Relaxed structures: amorphous Ca0.6Zr0.4O1.02N0.25 on GaN

The learned potential PET-MAD made the insulator by melting and quenching. DFT then relaxed each cell, the stacks only partly.

A cell of the glass alone (Ca28N12O48Zr19), relaxed in r2SCAN:
107
Lattice="11.8293 0.1851 -0.0903 0.1851 12.0845 0.1425 -0.0903 0.1425 11.6882" pbc="T T T"
Zr 7.176 10.23 0.066
O 3.321 4.115 0.203
O 6.668 2.508 0.337
O 8.911 6.085 0.274
Zr 4.101 12.037 0.266
Ca 10.194 7.893 0.424
O 9.65 3.163 0.499
O 0.842 8.434 0.487
Ca 4.312 8.894 0.522
Zr 4.548 5.802 0.92
O 11.528 5.764 0.888
O 4.117 1.804 1.058
N 5.65 11.074 1.195
Ca 7.812 4.352 1.26
O 8.408 9.351 1.389
O 2.553 11.615 1.432
O 5.533 7.401 1.767
O 1.119 1.955 2.025
Ca 6.028 1.384 2.171
Zr 1.096 8.569 2.447
Ca 10.899 2.905 2.513
O 10.895 8.151 2.529
O 3.069 9 2.481
Ca 2.946 3.174 2.617
Ca 9.979 10.201 2.662
O 0.295 10.446 2.701
O 4.131 5.129 2.824
Zr 1.108 0.093 2.923
O 9.514 4.691 2.893
Zr 11.088 6.023 3.001
Ca 7.192 8.097 3.142
Ca 4.393 10.749 3.228
O 1.364 6.746 3.416
Ca 4.195 7.541 3.651
O 6.274 3.091 3.763
O 11.27 1.051 3.887
O 0.365 4.262 3.904
O 5.568 0.21 4.241
O 2.668 11.837 4.389
O 6.493 6.29 4.499
O 5.64 9.195 4.525
O 9.943 6.786 4.57
Zr 5.014 4.789 4.695
Ca 8.399 5.151 4.746
O 9.198 9.911 4.657
Zr 1.972 5.38 4.967
N 3.149 3.588 5.085
Zr 6.172 1.766 5.427
N 3.779 6.308 5.537
Ca 7.162 10.704 5.558
Ca 10.189 11.997 5.619
Zr 10.426 8.536 5.679
Ca 0.558 2.388 5.827
O 0.514 8.755 5.773
N 7.856 0.838 6.023
Ca 4.181 11.45 6.111
O 5.794 3.817 6.386
Ca 5.615 7.531 6.496
O 1.024 5.626 6.614
N 4.636 1.332 6.929
O 8.299 4.535 6.864
O 11.511 0.75 6.967
Zr 3.779 3.125 7.113
O 9.973 7.212 7.246
Ca 0.732 10.491 7.329
Ca 8.933 2.312 7.398
Ca 2.054 7.502 7.385
N 10.277 9.901 7.364
N 10.965 3.565 7.51
O 6.033 10.597 7.478
O 2.888 11.032 7.849
N 1.964 2.361 7.882
Zr 9.898 5.233 7.952
O 4.117 7.805 8.16
Zr 6.784 4.386 8.325
O 6.278 6.375 8.504
Ca 6.072 0.542 8.565
Ca 1.063 4.469 8.557
Zr 2.735 0.676 8.754
Zr 11.601 1.878 8.775
O 7.118 2.455 8.825
Zr 10.69 8.43 8.769
N 4.618 4.111 8.963
Ca 4.679 9.703 8.984
Ca 9.116 11.137 8.962
O 0.759 8.879 9.084
O 9.797 1.115 9.2
O 2.329 6.087 9.159
Zr 4.286 6.173 9.438
N 8.689 4.748 9.549
O 11.105 6.337 9.593
N 1.165 0.586 10.032
O 4.284 1.267 10.073
O 9.464 9.122 10.175
O 11.795 3.578 10.274
Ca 7.392 6.928 10.436
O 7.633 11.83 10.526
Ca 8.326 2.051 10.679
O 6.138 8.993 10.738
O 3.529 10.629 10.689
Ca 1.32 10.388 10.86
Zr 4.883 3.282 11.022
Zr 10.226 4.878 11.099
Ca 1.255 6.649 11.055
N 5.762 5.237 11.284
O 3.528 7.13 11.28
Ca 1.523 2.428 11.584

A cell of the glass alone (Ca28N12O48Zr19), relaxed in r2SCAN:
107
Lattice="12.1567 0.0689 0.1699 0.0689 12.0795 -0.0786 0.1699 -0.0786 12.1321" pbc="T T T"
O 4.21 2.162 0.076
N 7.95 0.423 0.225
Zr 5.874 0.847 0.171
Ca 5.707 8.979 0.3
O 5.148 11.151 0.313
O 10.811 5.546 0.514
O 9.593 2.934 0.921
O 1.304 11.268 0.884
O 1.439 5.588 1.085
Ca 2.476 7.706 1.075
Ca 3.362 10.669 1.51
Zr 0.484 0.982 1.576
O 10.735 12.092 1.747
O 4.104 4.485 1.84
N 1.768 2.604 1.929
Ca 11.446 4.121 2.038
O 5.954 1.785 2.105
O 4.421 8.417 2.065
Ca 8.587 11.27 2.083
Zr 3.941 2.3 2.242
Ca 7.889 2.793 2.408
Zr 2.214 4.788 2.801
Ca 12.21 10.34 2.8
O 3.755 0.378 2.911
O 2.053 9.31 3.091
O 6.986 10.181 3.104
O 11.443 2.248 3.211
O 0.731 0.191 3.641
N 8.407 0.975 3.727
Ca 5.181 5.102 3.791
O 2.969 6.387 3.78
Ca 5.958 0.103 3.903
Zr 3.668 8.332 3.944
Zr 10.332 0.712 4.049
N 3.361 3.212 4.087
Zr 1.425 2.354 4.18
O 7.271 4.239 4.23
N 0.71 4.307 4.187
O 10.728 10.782 4.447
Ca 2.691 11.511 4.47
O 4.465 10.125 4.623
O 5.53 7.3 4.676
Zr 6.773 8.973 4.679
O 8.482 8.015 4.881
Ca 7.808 2.383 5.528
Ca 7.983 5.964 5.566
Ca 1.939 5.853 5.788
O 5.956 1.156 5.896
O 2.02 1.283 5.912
O 10.616 1.523 5.958
O 3.043 8.237 6.038
Ca 10.306 8.707 5.978
Ca 11.222 3.748 6.055
Ca 12.163 11.85 6.183
Ca 4.059 2.655 6.381
O 0.144 7.373 6.368
N 6.351 9.778 6.495
O 2.162 10.766 6.604
Zr 4.401 10.074 6.798
O 3.727 4.927 6.962
N 10.015 5.461 7.114
Ca 4.761 6.944 7.099
Zr 1.306 8.918 7.215
O 11.677 9.959 7.165
O 0.644 4.428 7.363
O 8.065 1.999 7.664
N 7.003 6.435 7.699
O 4.413 11.862 7.756
Zr 6.491 0.834 7.904
Zr 2.211 0.468 8.001
Zr 11.791 6.116 8.046
O 5.445 2.511 8.231
O 0.231 0.522 8.34
Ca 7.33 8.964 8.328
Ca 9.872 1.013 8.387
O 2.524 2.463 8.404
O 9.467 8.225 8.355
O 8.232 11.434 8.408
N 1.897 6.735 8.527
O 4.172 8.951 8.524
Zr 8.791 6.258 8.62
Zr 2.524 4.662 8.752
Ca 6.188 4.48 8.978
N 1.173 9.505 9.204
Ca 10.87 9.725 9.216
Ca 0.331 2.379 9.791
Ca 4.187 1.965 9.944
O 10.97 6.143 9.909
Zr 2.474 8.182 9.921
O 2.684 0.133 9.966
O 4.118 4.487 9.982
O 8.025 5.117 10.089
Ca 4.577 10.736 10.111
N 6.177 0.463 10.201
O 10.208 2.265 10.307
Zr 7.997 11.336 10.405
N 1.281 4.345 10.466
O 10.191 11.463 10.535
O 7.108 9.57 10.575
Ca 0.931 11.319 10.775
Ca 9.649 4.299 11.247
Zr 0.282 5.895 11.287
O 1.235 7.676 11.497
O 3.774 8.849 11.468
O 12.231 1.298 11.946
Zr 10.087 1.135 12.012
Ca 3.107 4.068 11.978

A cell of the glass alone (Ca28N12O48Zr19), relaxed in r2SCAN:
107
Lattice="12.0375 -0.3031 -0.186 -0.3031 11.7687 -0.1294 -0.186 -0.1294 12.3106" pbc="T T T"
Ca 11.481 1.438 0.147
O -0.056 8.844 0.063
O 4.872 6.628 0.215
O 7.478 9.541 0.194
O 1.459 0.459 0.282
O 3.067 9.347 0.253
O 11.356 5.276 0.656
Ca 3.231 11.545 0.763
O 1.723 6.338 0.932
Ca 6.938 5.999 1.08
Ca 5.292 8.927 1.096
Zr 8.811 10.952 1.121
N 8.032 0.969 1.172
O 0.892 3.488 1.435
Ca 10.577 7.359 1.411
Ca -0.105 10.787 1.432
Ca 3.623 5.122 1.486
O 5.009 11.01 1.803
O 10.882 0.458 2.117
O 5.629 4.494 2.106
O 10.075 9.365 2.057
O 8.802 6.306 2.41
Zr 0.376 5.193 2.656
O 6.142 7.755 2.768
Zr 6.678 0.094 3.113
Ca 9.292 1.774 3.247
N 8.096 10.835 3.197
Ca 8.164 8.477 3.345
O 2.241 5.235 3.353
N 10.91 3.754 3.504
O 0.863 11.272 3.513
Ca 0.407 1.908 3.567
N 11.448 6.542 3.676
Zr 6.376 3.903 3.802
N 6.918 2.037 3.886
Zr 9.707 5.317 3.922
Ca 10.377 10.56 3.971
Ca 4.976 7.834 4.577
O 5.421 11.48 4.744
O 10.688 0.935 4.792
O 7.938 4.677 4.866
O 3.373 9.43 5.144
O 4.965 3.93 5.185
Zr 1.712 10.694 5.195
Ca 2.837 4.692 5.33
O 1.474 2.873 5.385
O 9.736 8.615 5.478
Zr 11.391 7.333 5.579
Ca 5.485 1.723 5.847
N 0.672 9.188 6.037
Ca 11.8 4.012 6.082
O 10.018 5.601 6.103
O 6.148 9.032 6.133
O 3.398 0.33 6.276
O 4.302 6.416 6.377
Zr 4.779 10.523 6.387
O 0.751 0.223 6.623
Zr 10.934 1.059 6.709
Ca 2.548 7.934 6.792
Ca 8.22 9.761 6.781
Zr 8.416 4.358 6.941
Zr 2.117 1.809 6.994
O 9.656 2.696 7.074
N 0.781 6.305 7.133
O 3.475 3.439 7.265
Zr 5.167 4.745 7.267
O 6.71 3.202 7.352
O 7.03 5.858 7.535
Ca 11.583 9.978 7.569
N 9.899 -0.285 7.694
O 6.025 0.191 7.681
O 0.355 2.688 7.867
O 3.908 9.385 7.923
Ca 5.672 7.787 7.977
Ca 7.947 1.261 8.232
Ca 8.972 6.869 8.688
O 11.005 7.95 8.729
O 7.726 8.771 8.844
O 9.003 4.56 8.925
O 2.71 1.636 9.036
Zr 0.395 6.81 9.084
N 4.708 5.162 9.245
Ca 10.854 3.032 9.294
Ca 2.347 3.856 9.281
Ca 4.892 1.084 9.455
O 0.537 10.907 9.708
Ca 6.919 4.547 9.952
Ca 3.303 9.585 10.041
O 6.876 1.875 10.177
N 2.11 7.471 10.203
N -0.18 5.271 10.27
O 5.14 8.122 10.31
Ca 10.802 9.542 10.495
Zr 1.699 0.708 10.641
Zr 3.937 6.331 10.711
Zr 7.129 8.415 10.755
O 0.696 2.583 10.904
N 8.046 6.707 10.937
O 3.608 -0.011 10.975
O 9.762 2.517 11.266
O 2.735 4.668 11.416
Ca 9.579 4.917 11.41
Zr 7.901 2.111 11.901
O 9.998 10.966 11.884
Zr 0.758 4.493 11.982
O 7.524 4.032 12.132
Zr 1.515 7.876 12.189

A cell of the glass alone (Ca28N12O48Zr19), relaxed in r2SCAN:
107
Lattice="12.4455 -0.0195 0.2008 -0.0195 11.5907 0.55 0.2008 0.55 11.6537" pbc="T T T"
Zr 2.681 5.075 0.283
O 4.009 3.401 0.544
Ca 11.703 3.521 0.483
Ca 10.674 0.414 0.846
O 7.302 6.689 0.916
O 3.838 0.33 1.029
Zr 2.669 1.959 1.196
O 3.751 8.774 1.192
O 6.153 10.308 1.157
O 0.132 10.9 1.231
O 1.288 3.816 1.37
N 7.637 2.409 1.52
Ca 7.522 0.071 1.635
Zr 9.004 5.959 1.592
Ca 5.667 3.468 1.995
Ca 5.371 6.997 2.001
N 10.927 2.176 2.336
Ca 0.349 6.318 2.54
O 10.566 6.919 2.493
O 0.609 8.608 2.465
Zr 4.714 10.194 2.494
O 1.553 1.057 2.72
O 2.789 5.865 2.656
Zr 9.161 2.945 2.792
O 9.488 10.842 2.896
O 3.796 2.793 3.119
Zr 0.902 10.646 3.093
N 8.744 4.955 3.331
Ca 2.682 8.041 3.343
Ca 0.317 2.865 3.432
Ca 10.618 8.974 3.363
O 5.081 8.49 3.673
O 2.783 10.251 3.659
O 5.672 11.442 3.785
N 5.491 5.145 3.925
Ca 3.618 0.69 3.964
Zr 3.558 4.627 4.018
Ca 10.165 0.191 4.265
O 8.823 2.153 4.661
Zr 10.031 5.919 4.737
O 11.961 10.298 4.739
N 11.838 5.042 4.764
O 1.916 3.812 5.024
Ca 7.31 4.049 5.017
O 1.079 7.58 4.988
Ca 5.411 7.05 5.349
N 10.226 7.884 5.463
Ca 6.21 10.221 5.548
O 12.432 1.681 5.703
Zr 0.917 5.597 5.954
O 3.292 1.213 6.133
N 3.146 6.162 6.124
O 8.537 10.589 6.173
O 9.062 4.955 6.259
O 7.014 8.222 6.389
Zr 12.081 8.573 6.404
Ca 8.051 1.031 6.522
Zr 1.585 2.375 6.466
Ca 10.767 3.295 6.47
O 4.198 9.216 6.532
Zr 2.53 8.163 6.824
O 6.655 2.985 6.947
Zr 8.914 8.694 6.852
O 1.193 9.827 7.015
O 5.91 11.827 7.11
Zr 4.989 1.851 7.23
O 0.452 3.956 7.244
O 10.095 1.404 7.525
N 0.367 7.015 7.455
O 10.757 9.586 7.628
O 3.642 3.515 7.764
Ca 11.926 11.531 7.85
O 1.266 1.14 8.075
Zr 3.76 5.599 8.134
Ca 7.582 4.649 8.165
Ca 5.55 8.471 8.157
Ca 2.8 10.976 8.229
O 5.68 6.131 8.286
N 3.025 7.714 8.741
O 8.843 7.79 8.777
O 4.831 1.235 9.071
O 9.456 3.711 9.286
Ca 1.161 3.536 9.375
Zr 10.337 1.712 9.524
Zr 0.995 6.886 9.616
Ca 10.376 5.984 9.671
Ca 10.253 9.36 9.785
N 2.716 5.192 9.908
Ca 4.378 3.214 10.123
O 12.348 5.245 10.223
O 5.371 9.08 10.219
O 11.195 11.408 10.204
Ca 1.067 0.59 10.294
O 6.816 4.41 10.409
O 11.797 8.012 10.468
O 2.523 10.323 10.486
O 11.867 2.337 10.64
Ca 6.511 6.788 10.605
O 2.341 2.313 10.944
O 9.017 1.519 10.999
Zr 3.532 8.535 10.963
Ca 4.921 11.219 11.158
Zr 8.406 3.574 11.265
N 1.815 7.396 11.57
O 4.594 6.775 11.74
N 9.72 5.046 11.949
Ca 0.527 9.31 11.87

A cell of the glass alone (Ca28N12O48Zr19), relaxed in r2SCAN:
107
Lattice="11.7219 -0.0165 0.099 -0.0165 11.5368 0.0467 0.099 0.0467 11.9965" pbc="T T T"
O 8.089 0.545 0.268
O 4.58 1.469 0.512
Ca 6.616 2.312 0.552
Ca 1.964 8.978 0.715
N 1.559 1.952 0.772
O 9.15 9.216 1.043
Ca 0.395 4.116 1.308
O 7.34 6.889 1.317
O 9.737 4.985 1.62
O 2.499 4.925 1.663
Ca 10.351 7.216 1.677
O 2.162 10.967 1.735
O 10.578 0.173 1.768
O 7.349 3.677 2.016
Ca 9.485 2.613 2.089
Ca 3.445 2.886 2.149
O 6.559 10.333 2.095
Zr 8.487 10.955 2.058
Zr 0.7 0.869 2.329
O 0.601 8.038 2.251
Ca 5.815 8.262 2.548
O 3.533 8.418 2.551
Zr 7.9 5.547 2.722
O 11.521 2.62 3.103
Ca 2.101 6.606 3.214
O 7.921 1.215 3.279
Zr 2.584 9.85 3.642
O 2.121 1.771 3.722
Ca 11.013 9.276 3.683
N 9.174 6.908 3.823
N 4.928 2.268 3.931
O 9.023 10.384 3.914
Zr 6.881 2.917 4.046
O 6.416 5.124 4.146
O 0.758 10.937 4.059
O 8.934 3.999 4.217
Ca 6.288 10.964 4.308
N 0.604 5.157 4.436
Zr 10.256 5.424 4.703
O 4.014 10.871 4.659
Zr 0.852 3.177 4.815
O 6.227 8.602 4.781
Zr 3.661 1.362 5.111
Ca 9.281 0.709 5.191
N 2.054 8.763 5.252
Ca 8.54 8.836 5.369
Ca 6.732 6.59 5.845
O 10.907 2.546 5.881
O 2.704 3.07 5.897
O 10.901 8.835 5.889
N 6.935 2.638 6.036
Ca 4.895 4.086 6.13
Ca 4.298 8.748 6.106
Zr 0.725 10.288 6.251
O 4.537 6.427 6.429
O 7.407 11.008 6.372
O 10.013 5.625 6.645
Ca 0.571 7.243 6.576
O 10.601 11.276 6.718
Ca 8.797 3.661 6.79
O 4.606 1.086 7.027
O 1.319 0.547 7.25
Zr 6.838 1.02 7.407
O 8.241 8.081 7.489
O 7.411 5.286 7.628
Zr 11.077 1.48 7.757
O 8.917 1.724 7.897
Ca 2.715 2.473 8.112
N 0.848 9.426 8.109
Ca 10.146 9.444 8.125
O 4.29 4.328 8.304
O 1.809 6.204 8.348
Zr 3.81 6.291 8.277
N 0.484 3.156 8.399
Zr 8.952 6.415 8.415
O 10.908 7.034 8.638
N 4.505 8.605 8.584
Ca 7.043 9.483 8.85
Zr 0.153 4.981 9.008
Ca 4.288 11.249 8.974
N 6.548 0.264 9.322
Zr 1.061 11.064 9.384
O 9.847 4.667 9.457
Ca 6.329 4.782 9.56
N 11.029 0.52 9.659
Ca 0.729 7.915 9.938
N 2.54 0.901 9.983
Ca 8.696 1.583 10.17
O 4.676 6.216 10.201
O 7.86 6.414 10.195
O 9.007 9.295 10.155
Zr 4.472 8.314 10.551
Ca 0.46 2.364 10.744
O 0.812 4.797 10.887
O 7.622 3.608 10.969
O 6.404 8.804 11.109
O 0.713 9.922 11.063
O 2.623 7.586 11.16
O 3.977 10.232 11.329
Zr 9.275 4.753 11.44
Ca 2.901 5.446 11.514
Zr 8.299 7.984 11.536
O 9.999 6.783 11.577
Ca 10.378 10.677 11.587
O 10.258 3.055 11.849
Ca 6.145 10.97 11.816
Zr 3.009 0.599 11.967

A periodic stack with two interfaces, and hydrogen caps where the channel is cut (Ca30Ga120H18N134O58Zr20), relaxed in r2SCAN:
380
Lattice="9.5674 5.5237 0 -9.5674 5.5237 0 0 0 50.9982" pbc="T T T"
Ga 1.591 2.802 0.013
Ga 0.06 5.585 -0.005
Ga 4.605 8.333 0.08
Ga -6.322 5.539 0.209
Ga 1.599 8.255 0.293
N 3.254 1.886 0.528
N -0.094 7.448 0.545
N 0.032 1.786 0.607
N -3.254 1.926 0.599
N -1.499 4.556 0.592
N 1.642 4.645 0.643
N 4.844 4.591 0.649
N 7.973 4.614 0.582
N -7.922 4.598 0.653
N -4.77 4.616 0.722
N 3.142 7.279 0.739
N -3.167 7.202 0.766
Ga -1.598 10.122 2.534
Ga -3.192 1.85 2.563
Ga -0.002 1.832 2.558
Ga 3.208 1.869 2.571
Ga -7.981 4.616 2.639
Ga -4.766 4.608 2.647
Ga -1.582 4.594 2.56
Ga 1.607 4.618 2.574
Ga 4.792 4.604 2.571
Ga -3.185 7.347 2.627
Ga -0.045 7.37 2.57
Ga 3.195 7.338 2.656
N 0 0 3.237
N -4.784 2.762 3.237
N -1.595 2.762 3.237
N 1.595 2.762 3.237
N 4.784 2.762 3.237
N -6.378 5.524 3.237
N -3.189 5.524 3.237
N 0 5.524 3.237
N 3.189 5.524 3.237
N 6.378 5.524 3.237
N -1.595 8.286 3.237
N 1.595 8.286 3.237
Ga 0 0 5.194
Ga -4.784 2.762 5.194
Ga -1.595 2.762 5.194
Ga 1.595 2.762 5.194
Ga 4.784 2.762 5.194
Ga -6.378 5.524 5.194
Ga -3.189 5.524 5.194
Ga 0 5.524 5.194
Ga 3.189 5.524 5.194
Ga 6.378 5.524 5.194
Ga -1.595 8.286 5.194
Ga 1.595 8.286 5.194
N -3.189 1.841 5.835
N 0 1.841 5.835
N 3.189 1.841 5.835
N -7.973 4.603 5.835
N -4.784 4.603 5.835
N -1.595 4.603 5.835
N 1.595 4.603 5.835
N 4.784 4.603 5.835
N 7.973 4.603 5.835
N -3.189 7.365 5.835
N 0 7.365 5.835
N 3.189 7.365 5.835
Ga -3.189 1.841 7.792
Ga 0 1.841 7.792
Ga 3.189 1.841 7.792
Ga -7.973 4.603 7.792
Ga -4.784 4.603 7.792
Ga -1.595 4.603 7.792
Ga 1.595 4.603 7.792
Ga 4.784 4.603 7.792
Ga 7.973 4.603 7.792
Ga -3.189 7.365 7.792
Ga 0 7.365 7.792
Ga 3.189 7.365 7.792
N 0 0 8.432
N -4.784 2.762 8.432
N -1.595 2.762 8.432
N 1.595 2.762 8.432
N 4.784 2.762 8.432
N -6.378 5.524 8.432
N -3.189 5.524 8.432
N 0 5.524 8.432
N 3.189 5.524 8.432
N 6.378 5.524 8.432
N -1.595 8.286 8.432
N 1.595 8.286 8.432
Ga 0 0 10.389
Ga -4.784 2.762 10.389
Ga -1.595 2.762 10.389
Ga 1.595 2.762 10.389
Ga 4.784 2.762 10.389
Ga -6.378 5.524 10.389
Ga -3.189 5.524 10.389
Ga 0 5.524 10.389
Ga 3.189 5.524 10.389
Ga 6.378 5.524 10.389
Ga -1.595 8.286 10.389
Ga 1.595 8.286 10.389
N -3.189 1.841 11.029
N 0 1.841 11.029
N 3.189 1.841 11.029
N -7.973 4.603 11.029
N -4.784 4.603 11.029
N -1.595 4.603 11.029
N 1.595 4.603 11.029
N 4.784 4.603 11.029
N 7.973 4.603 11.029
N -3.189 7.365 11.029
N 0 7.365 11.029
N 3.189 7.365 11.029
H -3.189 1.841 12.049
H 0 1.841 12.049
H 3.189 1.841 12.049
H -7.973 4.603 12.049
H -1.595 4.603 12.049
H 4.784 4.603 12.049
H -3.189 7.365 12.049
H 0 7.365 12.049
H 3.189 7.365 12.049
H -3.189 1.841 16.009
H 0 1.841 16.009
H 3.189 1.841 16.009
H -7.973 4.603 16.009
H -1.595 4.603 16.009
H 4.784 4.603 16.009
H -3.189 7.365 16.009
H 0 7.365 16.009
H 3.189 7.365 16.009
N -3.189 1.841 17.029
N 0 1.841 17.029
N 3.189 1.841 17.029
N -7.973 4.603 17.029
N -4.784 4.603 17.029
N -1.595 4.603 17.029
N 1.595 4.603 17.029
N 4.784 4.603 17.029
N 7.973 4.603 17.029
N -3.189 7.365 17.029
N 0 7.365 17.029
N 3.189 7.365 17.029
Ga 0 0 17.669
Ga -4.784 2.762 17.669
Ga -1.595 2.762 17.669
Ga 1.595 2.762 17.669
Ga 4.784 2.762 17.669
Ga -6.378 5.524 17.669
Ga -3.189 5.524 17.669
Ga 0 5.524 17.669
Ga 3.189 5.524 17.669
Ga 6.378 5.524 17.669
Ga -1.595 8.286 17.669
Ga 1.595 8.286 17.669
N 0 0 19.626
N -4.784 2.762 19.626
N -1.595 2.762 19.626
N 1.595 2.762 19.626
N 4.784 2.762 19.626
N -6.378 5.524 19.626
N -3.189 5.524 19.626
N 0 5.524 19.626
N 3.189 5.524 19.626
N 6.378 5.524 19.626
N -1.595 8.286 19.626
N 1.595 8.286 19.626
Ga -3.189 1.841 20.266
Ga 0 1.841 20.266
Ga 3.189 1.841 20.266
Ga -7.973 4.603 20.266
Ga -4.784 4.603 20.266
Ga -1.595 4.603 20.266
Ga 1.595 4.603 20.266
Ga 4.784 4.603 20.266
Ga 7.973 4.603 20.266
Ga -3.189 7.365 20.266
Ga 0 7.365 20.266
Ga 3.189 7.365 20.266
N -3.189 1.841 22.223
N 0 1.841 22.223
N 3.189 1.841 22.223
N -7.973 4.603 22.223
N -4.784 4.603 22.223
N -1.595 4.603 22.223
N 1.595 4.603 22.223
N 4.784 4.603 22.223
N 7.973 4.603 22.223
N -3.189 7.365 22.223
N 0 7.365 22.223
N 3.189 7.365 22.223
Ga 0 0 22.863
Ga -4.784 2.762 22.863
Ga -1.595 2.762 22.863
Ga 1.595 2.762 22.863
Ga 4.784 2.762 22.863
Ga -6.378 5.524 22.863
Ga -3.189 5.524 22.863
Ga 0 5.524 22.863
Ga 3.189 5.524 22.863
Ga 6.378 5.524 22.863
Ga -1.595 8.286 22.863
Ga 1.595 8.286 22.863
N 0 0 24.82
N -4.784 2.762 24.82
N -1.595 2.762 24.82
N 1.595 2.762 24.82
N 4.784 2.762 24.82
N -6.378 5.524 24.82
N -3.189 5.524 24.82
N 0 5.524 24.82
N 3.189 5.524 24.82
N 6.378 5.524 24.82
N -1.595 8.286 24.82
N 1.595 8.286 24.82
Ga 0.012 1.865 25.435
Ga -1.574 4.598 25.39
Ga 7.944 4.604 25.445
Ga -3.203 7.392 25.426
Ga 0.009 7.373 25.445
Ga 3.188 1.847 25.547
Ga -7.944 4.594 25.453
Ga -4.82 4.585 25.464
Ga 1.594 4.593 25.478
Ga 4.786 4.607 25.524
Ga 3.192 7.354 25.52
Ga 6.361 7.362 25.494
N -1.591 4.609 27.325
N -0.001 7.411 27.349
N 0.002 1.844 27.4
N -3.216 1.862 27.426
N -7.939 4.628 27.411
N -4.827 4.616 27.443
N 1.527 4.568 27.4
N 7.936 4.617 27.43
N -3.218 7.377 27.392
N 3.182 1.88 27.505
N 4.806 4.621 27.474
N 3.187 7.346 27.473
Ga -3.195 5.512 27.628
Ga 0.001 11.034 27.689
Ga -1.606 2.77 27.965
Ga -0.017 5.572 27.989
Ga -1.604 8.271 28
Ga 3.117 5.457 28.102
Ga 1.588 8.295 28.099
Ga -4.794 2.778 28.208
Ga 1.571 2.771 28.213
Ga 4.783 2.801 28.198
Ga 6.372 5.584 28.21
Ga -6.397 5.585 28.298
O -1.525 2.964 29.756
O -0.287 5.796 29.753
O -1.708 8.234 29.814
O 2.949 5.022 29.851
O 1.358 2.591 30.033
O 6.47 5.76 30.046
O -4.559 8.223 30.02
N 1.452 8.44 29.957
N -4.744 2.889 30.105
N -6.408 5.514 30.166
Ca -4.258 6.172 30.92
Ca 4.385 6.189 30.919
Zr -0.161 7.553 30.881
Zr 2.995 9.125 31.041
Zr -2.901 2.737 31.136
Ca -0.063 4.111 31.095
Ca 3.204 3.267 31.191
Ca 1.144 0.717 31.313
Ca -2.818 9.366 31.373
O -2.904 4.625 31.891
O -0.701 8.84 32.305
O -0.338 6.082 32.477
O 2.9 7.393 32.453
N -1.029 2.501 32.692
O -7.342 4.644 32.657
O 4.421 4.699 32.706
O 5.693 7.211 32.674
O -3.481 7.306 32.822
O 2.05 1.855 33.158
Zr -2.098 5.966 33.468
Zr 3.958 6.474 33.912
Ca 0.723 7.763 33.953
Zr -2.599 2.419 34.182
Zr 0.395 2.475 34.253
Ca 5.049 3.246 34.299
Zr -7.186 5.497 34.456
N -2.429 4.362 34.894
O -1.319 6.911 35.12
O 2.362 6.81 35.167
O -1.31 1.494 35.32
O -5.393 5.623 35.278
O 1.389 9.504 35.318
N 0.687 4.124 35.407
O 3.997 4.853 35.415
N 5.215 7.509 35.393
O 1.135 1.081 35.578
O 6.562 4.306 35.787
Ca -0.632 10.476 35.955
Zr -4.115 4.441 36.272
Zr -0.941 5.033 36.416
Zr 2.195 5.091 36.488
Zr 5.471 5.877 36.629
Ca 2.567 8.332 36.934
Ca -2.527 7.985 36.984
O -2.94 5.779 37.285
O 0.586 6.175 37.319
Ca 0.825 2.176 37.58
O -0.98 3.637 37.831
O 2.452 3.594 37.816
O 3.767 6.083 37.829
O -0.844 9.273 37.913
N -4.851 3.653 37.971
O 6.698 6.132 38.234
O -7.483 5.872 38.32
Ca -2.737 2.805 38.789
O -3.571 8.784 39.037
Ca -5.24 5.681 39.128
Ca 0.05 7.398 39.12
O 1.877 8.531 39.213
Ca 3.909 4.218 39.262
Zr 7.604 4.602 39.425
Ca 3.893 7.581 39.699
Zr -8.284 4.901 39.752
O -0.473 0.493 39.998
O -1.042 8.654 40.546
O -3.659 2.55 40.867
O 3.557 5.72 40.939
O -6.838 5.371 40.953
O -3.925 5.889 41.09
Ca -3.065 7.937 41.21
O 6.586 5.058 41.326
Ca -1.638 1.453 41.839
Zr -3.682 4.143 42.11
O 4.542 3.1 42.172
Zr 4.829 5.069 42.254
Ca -5.918 6.53 42.578
N -2.059 3.765 43.226
O -0.767 0.942 43.733
N -4.886 4.414 43.762
O 4.988 6.121 43.927
O -7.165 6.62 44.624
Ca 3.91 7.939 44.723
Ca 0.204 3.048 44.894
Ca -9.018 5.299 44.951
Ca 6.975 6.47 45.032
Zr -2.899 4.35 45.056
Zr -5.858 5.467 45.6
O -3.801 6 45.83
O 2.433 9.347 45.798
O -1.176 4.375 46.014
O -3.763 2.752 46.056
O -0.2 1.398 46.472
O 1.855 3.942 46.502
O 7.266 5.073 46.697
Ca 1.768 1.819 47.467
N -6.101 5.893 47.552
Ca 5.482 4.5 47.969
Ca -3.985 6.567 48.01
Zr 8.34 6.124 48.062
Ca 2.259 9.58 48.126
Ca -1.234 4.491 48.165
Zr 1.863 4.852 48.243
Ca -3.872 2.657 48.368
N 3.563 5.455 49.001
N 0.309 10.745 48.989
O -1.509 2.511 49.059
O 0.263 5.791 49.139
O 1.539 3.121 49.207
O -3.162 4.917 49.194
O 6.508 5.991 49.16
N -3.323 8.391 49.394
O 3.825 8.676 49.431
Ga -1.889 8.327 50.803
Ga 0.044 10.979 50.842
Ga -1.564 2.701 50.933
Ga 3.295 5.494 50.877
Ga -4.566 8.287 50.903
Ga -3.143 5.421 50.989
Ga 6.381 5.579 50.958
